Relaxed structures: BaNi2Ga2

One point defect at a time was put into BaNi2Ga2: Ba vacancy; B interstitial. The perfect cell has 30 atoms. Its lattice was held, and the atoms relaxed.

BaNi2Ga2 (Cmcm), relaxed in r2SCAN:
{"group": "Cmcm", "cell": {"a": 6.757, "b": 5.68, "c": 11.036}, "sites": [["Ba", "4c", 0, 0.1959, 0.25], ["Ga", "8f", 0, 0.3027, 0.5654], ["Ni", "8e", 0.2085, 0, 0]]}

BaNi2Ga2 (Cmcm), relaxed in PBEsol:
{"group": "Cmcm", "cell": {"a": 6.519, "b": 5.766, "c": 10.562}, "sites": [["Ba", "4c", 0, 0.1997, 0.75], ["Ga", "8f", 0, 0.3061, 0.0779], ["Ni", "8e", 0.2031, 0, 0]]}

A neutral Ba vacancy in BaNi2Ga2 (Cmcm), 30-atom cell, relaxed in r2SCAN:
{"group": "Amm2", "cell": {"a": 11.036, "b": 6.757, "c": 17.041}, "sites": [["Ba", "2a", 0, 0, 0.0556], ["Ba", "2a", 0, 0, 0.7454], ["Ba", "2b", 0.5, 0, 0.2724], ["Ba", "2b", 0.5, 0, 0.5928], ["Ba", "2b", 0.5, 0, 0.9371], ["Ga", "4c", 0.1665, 0, 0.2321], ["Ga", "4c", 0.1823, 0, 0.5693], ["Ga", "4c", 0.2069, 0, 0.8991], ["Ga", "4c", 0.2711, 0, 0.4305], ["Ga", "4c", 0.3197, 0, 0.1054], ["Ga", "4c", 0.3311, 0, 0.7636], ["Ni", "8f", 0.2477, 0.2126, 0.6687], ["Ni", "8f", 0.2483, 0.2137, 0.326], ["Ni", "8f", 0.252, 0.2059, 0.0045]]}

A neutral Ba vacancy in BaNi2Ga2 (Cmcm), 30-atom cell, relaxed in PBEsol:
{"group": "Amm2", "cell": {"a": 10.562, "b": 6.519, "c": 17.297}, "sites": [["Ba", "2a", 0, 0, 0.0542], ["Ba", "2a", 0, 0, 0.7486], ["Ba", "2b", 0.5, 0, 0.2767], ["Ba", "2b", 0.5, 0, 0.5873], ["Ba", "2b", 0.5, 0, 0.9373], ["Ga", "4c", 0.1486, 0, 0.2265], ["Ga", "4c", 0.1512, 0, 0.5703], ["Ga", "4c", 0.2056, 0, 0.8991], ["Ga", "4c", 0.2484, 0, 0.4309], ["Ga", "4c", 0.3403, 0, 0.1099], ["Ga", "4c", 0.3507, 0, 0.7632], ["Ni", "8f", 0.2467, 0.2069, 0.3209], ["Ni", "8f", 0.2479, 0.2049, 0.6677], ["Ni", "8f", 0.2498, 0.2007, 0.0104]]}

A neutral B interstitial in BaNi2Ga2 (Cmcm), 30-atom cell, relaxed in r2SCAN:
31
Lattice="6.7568 0 0 -3.3784 8.5204 0 0 0 11.0358" pbc="T T T"
Ni 1.395 0.035 0.059
Ni 5.362 0.035 0.059
Ga 0 4.046 0.615
Ga 3.378 1.153 0.696
Ga 3.378 6.866 0.971
Ba 0 1.405 2.692
Ba 0 6.832 2.682
Ba 3.378 3.842 2.781
Ga 3.378 6.927 3.669
Ga 3.378 1.023 4.924
Ga 0 4.038 4.93
Ni -1.619 5.742 5.379
Ni 1.619 5.742 5.379
Ni -2.119 8.217 5.436
Ni 2.119 8.217 5.436
Ni 2.001 2.834 5.528
Ni 4.756 2.834 5.528
B 3.378 6.632 5.706
Ga 0 1.626 6.102
Ga 0 7.294 6.118
Ga 3.378 4.509 6.416
Ba 3.378 1.688 8.299
Ba 0 4.565 8.251
Ba 3.378 7.438 8.515
Ga 0 1.762 10.317
Ga 3.378 4.592 10.3
Ga 0 7.435 10.317
Ni 1.973 2.881 11.03
Ni 4.783 2.881 11.03
Ni -1.455 5.751 11.032
Ni 1.455 5.751 11.032

A neutral B interstitial in BaNi2Ga2 (Cmcm), 30-atom cell, relaxed in PBEsol:
31
Lattice="6.5187 0 0 -3.2593 8.6485 0 0 0 10.5618" pbc="T T T"
Ni 1.324 0.052 0.041
Ni 5.194 0.052 0.041
Ga 0 4.067 0.746
Ga 3.259 1.156 0.801
Ga 3.259 6.926 0.9
Ba 0 1.374 2.608
Ba 0 6.951 2.562
Ba 3.259 3.929 2.659
Ga 3.259 6.995 3.463
Ga 3.259 1.027 4.613
Ga 0 4.11 4.575
Ni -1.499 5.857 5.178
Ni 1.499 5.857 5.178
Ni -2.037 8.343 5.21
Ni 2.037 8.343 5.21
Ni 1.95 2.9 5.3
Ni 4.569 2.9 5.3
B 3.259 6.716 5.483
Ga 0 1.64 5.942
Ga 0 7.458 6.072
Ga 3.259 4.62 6.271
Ba 3.259 1.702 7.931
Ba 0 4.597 7.881
Ba 3.259 7.562 8.153
Ga 3.259 4.659 9.678
Ga 0 7.557 9.738
Ga 0 1.816 9.767
Ni 1.942 2.921 10.547
Ni 4.576 2.921 10.547
Ni -1.349 5.804 10.522
Ni 1.349 5.804 10.522
